Relaxed structures from a DFT study of interstitial Ni in NiSi (Pnma)

They can include metastable forms and reference structures, such as a clean host or a free molecule. Learned potentials proposed many of the starting structures, and made any amorphous part.

A periodic cell (48 Ni and 48 Si atoms), relaxed in r2SCAN:
96
Lattice="0 0 -11.1402 0 10.0322 -5.5701 10.2218 0 5.5701" pbc="T T T"
Si 1.641 5.852 -13.461
Si 1.641 9.196 -13.461
Ni 0.039 4.18 -12.873
Ni 0.039 7.524 -12.873
Ni 2.594 7.524 -12.193
Si 4.197 5.852 -11.604
Si 4.197 9.196 -11.604
Si 0.914 0.836 -10.676
Si 0.914 4.18 -10.676
Si 0.914 7.524 -10.676
Si 6.025 7.524 -10.676
Ni 2.517 2.508 -10.088
Ni 2.517 5.852 -10.088
Ni 7.627 5.852 -10.088
Ni 2.517 9.196 -10.088
Ni 7.627 9.196 -10.088
Ni 5.072 2.508 -9.408
Ni 5.072 5.852 -9.408
Ni 5.072 9.196 -9.408
Ni 10.183 9.196 -9.408
Si 3.469 0.836 -8.819
Si 3.469 4.18 -8.819
Si 3.469 7.524 -8.819
Si 8.58 7.524 -8.819
Si 1.641 2.508 -7.891
Si 6.752 2.508 -7.891
Si 1.641 5.852 -7.891
Si 6.752 5.852 -7.891
Si 1.641 9.196 -7.891
Si 6.752 9.196 -7.891
Ni 0.039 0.836 -7.302
Ni 5.15 0.836 -7.302
Ni 0.039 4.18 -7.302
Ni 5.15 4.18 -7.302
Ni 0.039 7.524 -7.302
Ni 5.15 7.524 -7.302
Ni 2.594 0.836 -6.623
Ni 7.705 0.836 -6.623
Ni 2.594 4.18 -6.623
Ni 7.705 4.18 -6.623
Ni 2.594 7.524 -6.623
Ni 7.705 7.524 -6.623
Si 4.197 2.508 -6.034
Si 9.308 2.508 -6.034
Si 4.197 5.852 -6.034
Si 9.308 5.852 -6.034
Si 4.197 9.196 -6.034
Si 9.308 9.196 -6.034
Si 0.914 0.836 -5.106
Si 6.025 0.836 -5.106
Si 0.914 4.18 -5.106
Si 6.025 4.18 -5.106
Si 0.914 7.524 -5.106
Si 6.025 7.524 -5.106
Ni 2.517 2.508 -4.517
Ni 7.627 2.508 -4.517
Ni 2.517 5.852 -4.517
Ni 7.627 5.852 -4.517
Ni 2.517 9.196 -4.517
Ni 7.627 9.196 -4.517
Ni 5.072 2.508 -3.838
Ni 10.183 2.508 -3.838
Ni 5.072 5.852 -3.838
Ni 10.183 5.852 -3.838
Ni 5.072 9.196 -3.838
Ni 10.183 9.196 -3.838
Si 3.469 0.836 -3.249
Si 8.58 0.836 -3.249
Si 3.469 4.18 -3.249
Si 8.58 4.18 -3.249
Si 3.469 7.524 -3.249
Si 8.58 7.524 -3.249
Si 1.641 2.508 -2.321
Si 6.752 2.508 -2.321
Si 6.752 5.852 -2.321
Si 6.752 9.196 -2.321
Ni 0.039 0.836 -1.732
Ni 5.15 0.836 -1.732
Ni 5.15 4.18 -1.732
Ni 5.15 7.524 -1.732
Ni 2.594 0.836 -1.053
Ni 7.705 0.836 -1.053
Ni 2.594 4.18 -1.053
Ni 7.705 4.18 -1.053
Ni 7.705 7.524 -1.053
Si 4.197 2.508 -0.464
Si 9.308 2.508 -0.464
Si 9.308 5.852 -0.464
Si 9.308 9.196 -0.464
Si 6.025 0.836 0.464
Si 6.025 4.18 0.464
Ni 7.627 2.508 1.053
Ni 10.183 2.508 1.732
Ni 10.183 5.852 1.732
Si 8.58 0.836 2.321
Si 8.58 4.18 2.321

A periodic cell (49 Ni and 48 Si atoms), relaxed in r2SCAN:
97
Lattice="0 0 -11.1402 0 10.0322 -5.5701 10.2218 0 5.5701" pbc="T T T"
Si 1.641 5.861 -13.487
Si 1.646 9.175 -13.44
Ni 0 4.272 -12.933
Ni 0.031 7.512 -12.869
Ni 2.599 7.509 -12.185
Ni 0.991 2.508 -11.631
Si 4.211 5.848 -11.601
Si 4.201 9.183 -11.605
Si 0.909 7.534 -10.684
Si 6.023 7.526 -10.675
Si 0.971 0.661 -10.568
Si 0.972 4.355 -10.568
Ni 2.549 5.902 -10.064
Ni 7.617 5.854 -10.098
Ni 2.517 9.186 -10.1
Ni 7.614 9.191 -10.077
Ni 2.613 2.508 -9.974
Ni 5.084 2.507 -9.403
Ni 5.073 5.862 -9.408
Ni 10.16 9.139 -9.366
Ni 5.074 9.191 -9.404
Si 3.481 0.803 -8.797
Si 3.481 4.212 -8.797
Si 3.478 7.547 -8.797
Si 8.559 7.509 -8.811
Si 1.636 2.508 -7.858
Si 6.751 2.507 -7.884
Si 1.646 5.872 -7.87
Si 6.74 5.874 -7.906
Si 1.641 9.186 -7.917
Si 6.755 9.201 -7.887
Ni 0.04 0.818 -7.31
Ni 5.159 0.822 -7.298
Ni 0.04 4.197 -7.31
Ni 5.159 4.192 -7.298
Ni 0.031 7.535 -7.298
Ni 5.156 7.536 -7.298
Ni 2.599 0.821 -6.612
Ni 7.67 0.786 -6.628
Ni 2.599 4.194 -6.612
Ni 7.67 4.228 -6.628
Ni 2.599 7.537 -6.614
Ni 7.702 7.52 -6.619
Si 9.085 2.507 -6.157
Si 4.215 2.507 -6.06
Si 4.202 5.864 -6.035
Si 9.298 5.856 -6.014
Si 4.211 9.199 -6.031
Si 9.298 9.19 -6.042
Si 0.904 0.824 -5.12
Si 6.009 0.824 -5.1
Si 0.904 4.191 -5.12
Si 6.009 4.191 -5.1
Si 0.909 7.512 -5.114
Si 6.023 7.521 -5.105
Ni 2.533 2.507 -4.572
Ni 7.603 2.508 -4.504
Ni 2.517 5.86 -4.53
Ni 7.614 5.856 -4.507
Ni 2.549 9.146 -4.494
Ni 7.617 9.193 -4.528
Ni 10.174 9.186 -3.853
Ni 5.079 2.507 -3.849
Ni 10.185 2.508 -3.804
Ni 5.074 5.856 -3.833
Ni 10.159 5.908 -3.796
Ni 5.072 9.185 -3.838
Si 3.484 0.824 -3.272
Si 8.587 0.843 -3.256
Si 3.485 4.191 -3.272
Si 8.587 4.172 -3.256
Si 3.478 7.5 -3.227
Si 8.559 7.538 -3.241
Si 1.696 2.507 -2.495
Si 6.746 2.507 -2.313
Si 6.755 5.846 -2.317
Si 6.739 9.172 -2.336
Ni 0.001 0.742 -1.792
Ni 5.152 0.843 -1.732
Ni 5.153 4.171 -1.732
Ni 5.156 7.511 -1.728
Ni 2.632 0.779 -1.075
Ni 7.702 0.837 -1.054
Ni 2.633 4.235 -1.076
Ni 7.702 4.178 -1.054
Ni 7.701 7.527 -1.049
Si 4.197 2.507 -0.456
Si 9.299 2.507 -0.494
Si 9.298 5.857 -0.471
Si 9.298 9.19 -0.443
Si 6.023 0.833 0.467
Si 6.023 4.181 0.467
Ni 7.619 2.507 1.05
Ni 10.163 2.507 1.684
Ni 10.174 5.861 1.717
Si 8.563 0.828 2.304
Si 8.563 4.187 2.303

A periodic cell (49 Ni and 48 Si atoms), relaxed in r2SCAN:
97
Lattice="0 0 -11.1402 0 10.0322 -5.5701 10.2218 0 5.5701" pbc="T T T"
Si 1.633 5.884 -13.499
Si 1.647 9.168 -13.444
Ni 0.021 7.494 -12.88
Ni 2.597 7.494 -12.185
Ni 1.005 2.413 -11.818
Si 4.247 5.87 -11.59
Si 4.165 9.198 -11.588
Si 0.917 7.505 -10.695
Si 6.011 7.554 -10.664
Si 0.991 0.622 -10.628
Si 0.956 4.281 -10.612
Ni 2.544 5.879 -10.075
Ni 7.589 5.869 -10.107
Ni 2.491 9.214 -10.073
Ni 7.615 9.198 -10.093
Ni 2.581 2.501 -10.021
Ni 5.086 2.492 -9.403
Ni 5.066 5.864 -9.409
Ni 10.165 9.145 -9.368
Ni 5.037 9.215 -9.393
Si 3.472 0.799 -8.815
Si 3.487 4.19 -8.825
Si 8.46 4.199 -8.84
Si 3.466 7.548 -8.803
Si 8.567 7.52 -8.844
Si 1.634 2.509 -7.904
Si 6.756 2.485 -7.876
Si 1.642 5.864 -7.898
Si 6.733 5.89 -7.905
Si 6.744 9.204 -7.906
Si 1.602 9.035 -7.817
Ni 0.028 4.196 -7.374
Ni 0.04 0.824 -7.328
Ni 5.16 0.815 -7.303
Ni 5.158 4.184 -7.301
Ni 10.139 4.308 -7.344
Ni 0 7.523 -7.274
Ni 5.166 7.529 -7.305
Ni 2.585 0.835 -6.622
Ni 7.686 0.793 -6.614
Ni 2.614 4.198 -6.648
Ni 7.655 4.238 -6.623
Ni 2.619 7.482 -6.584
Ni 7.71 7.543 -6.639
Si 9.09 2.494 -6.173
Si 4.211 2.501 -6.064
Si 4.233 5.858 -6.038
Si 9.278 5.884 -5.989
Si 4.248 9.158 -6.001
Si 9.309 9.184 -6.044
Si 0.855 0.864 -5.163
Si 0.915 4.258 -5.226
Si 5.997 0.815 -5.108
Si 6.008 4.178 -5.093
Si 0.89 7.488 -5.095
Si 6.068 7.564 -5.103
Ni 2.534 2.529 -4.59
Ni 7.601 2.49 -4.518
Ni 2.542 5.892 -4.538
Ni 7.599 5.866 -4.503
Ni 2.553 9.101 -4.476
Ni 7.656 9.283 -4.489
Ni 10.2 2.472 -3.893
Ni 10.163 9.113 -3.874
Ni 5.07 2.483 -3.843
Ni 5.101 5.89 -3.84
Ni 10.156 5.88 -3.813
Ni 5.098 9.194 -3.819
Si 8.577 0.834 -3.255
Si 3.591 4.229 -3.32
Si 8.576 4.157 -3.299
Si 3.451 0.856 -3.213
Si 3.502 7.505 -3.206
Si 8.556 7.552 -3.249
Ni 1.132 0.999 -2.928
Si 1.619 3.101 -2.626
Si 6.75 2.494 -2.319
Si 6.762 5.863 -2.31
Si 6.777 9.197 -2.326
Ni 5.153 0.835 -1.724
Ni 5.177 4.171 -1.72
Ni 5.171 7.542 -1.714
Ni 7.701 0.824 -1.059
Ni 7.692 4.178 -1.078
Ni 2.707 0.662 -0.987
Ni 2.666 4.3 -1.026
Ni 7.694 7.532 -1.041
Si 4.172 2.495 -0.474
Si 9.266 2.523 -0.539
Si 9.27 5.847 -0.481
Si 9.307 9.25 -0.48
Si 6.022 0.833 0.465
Si 6.04 4.155 0.479
Ni 7.622 2.429 1.076
Ni 10.074 2.728 1.593
Ni 10.154 5.817 1.712
Si 8.825 0.865 2.474

A periodic cell (49 Ni and 48 Si atoms), relaxed in r2SCAN:
97
Lattice="0 0 -11.1402 0 10.0322 -5.5701 10.2218 0 5.5701" pbc="T T T"
Si 1.643 5.888 -13.475
Si 1.603 9.22 -13.445
Ni 0.03 7.53 -12.882
Ni 0.001 4.267 -12.85
Ni 2.595 7.535 -12.2
Si 4.228 5.88 -11.587
Si 4.187 9.195 -11.619
Si 0.926 0.838 -10.652
Si 0.906 4.225 -10.662
Si 0.91 7.534 -10.695
Si 6.027 7.499 -10.7
Ni 2.515 2.522 -10.102
Ni 7.615 5.847 -10.083
Ni 2.524 5.871 -10.077
Ni 2.536 9.137 -10.055
Ni 7.606 9.169 -10.116
Ni 10.179 9.161 -9.457
Ni 5.069 2.506 -9.415
Ni 5.081 5.85 -9.401
Ni 5.096 9.139 -9.419
Si 3.476 0.838 -8.851
Si 3.468 4.175 -8.825
Si 8.543 4.196 -8.808
Si 3.486 7.501 -8.783
Si 8.576 7.522 -8.823
Si 1.603 2.488 -7.876
Si 6.751 2.507 -7.897
Si 1.643 5.82 -7.905
Si 6.757 5.874 -7.875
Si 6.767 9.191 -7.903
Si 1.608 8.969 -7.735
Ni 5.162 0.838 -7.305
Ni 0.03 4.178 -7.312
Ni 5.154 4.179 -7.316
Ni 0.001 7.442 -7.28
Ni 5.169 7.522 -7.287
Ni 2.667 0.838 -6.71
Ni 7.705 0.838 -6.623
Ni 2.595 4.174 -6.63
Ni 7.698 4.192 -6.629
Ni 2.631 7.42 -6.561
Ni 7.722 7.564 -6.617
Si 4.186 2.514 -6.049
Si 9.303 2.548 -6.043
Si 4.228 5.828 -6.017
Si 9.287 5.896 -6.011
Si 4.186 9.204 -6.042
Si 9.381 9.277 -6.032
Ni 0.706 0.838 -5.439
Si 6.024 0.838 -5.107
Si 0.91 4.175 -5.125
Si 6.026 4.21 -5.13
Si 0.906 7.484 -5.092
Si 6.033 7.54 -5.103
Ni 7.605 2.54 -4.546
Ni 2.536 2.572 -4.485
Ni 2.524 5.838 -4.507
Ni 7.615 5.861 -4.513
Ni 2.515 9.186 -4.532
Ni 7.639 9.205 -4.527
Ni 10.178 2.548 -3.887
Ni 5.096 2.57 -3.849
Ni 5.081 5.859 -3.831
Ni 10.169 5.875 -3.83
Ni 10.152 9.093 -3.764
Ni 5.069 9.203 -3.845
Si 1.387 0.838 -3.489
Si 3.719 0.838 -3.375
Si 8.505 0.838 -3.351
Si 8.576 4.187 -3.253
Si 3.468 7.534 -3.255
Si 3.486 4.208 -3.213
Si 8.543 7.513 -3.238
Si 6.767 2.518 -2.333
Si 6.757 5.835 -2.305
Si 6.751 9.201 -2.327
Si 1.608 2.74 -2.165
Ni 10.195 0.839 -2.016
Ni 0.014 0.838 -1.703
Ni 5.162 0.838 -1.715
Ni 5.169 4.187 -1.716
Ni 5.154 7.529 -1.745
Ni 2.551 0.838 -1.131
Ni 7.699 0.838 -1.087
Ni 7.698 7.516 -1.059
Ni 7.723 4.144 -1.047
Ni 2.632 4.288 -0.991
Si 9.381 2.432 -0.462
Si 4.186 2.505 -0.472
Si 9.303 9.161 -0.473
Si 9.287 5.813 -0.441
Si 6.04 0.838 0.465
Si 6.033 4.169 0.467
Ni 7.639 2.504 1.043
Ni 10.169 5.833 1.741
Ni 10.152 2.615 1.806
Si 8.566 0.838 2.314
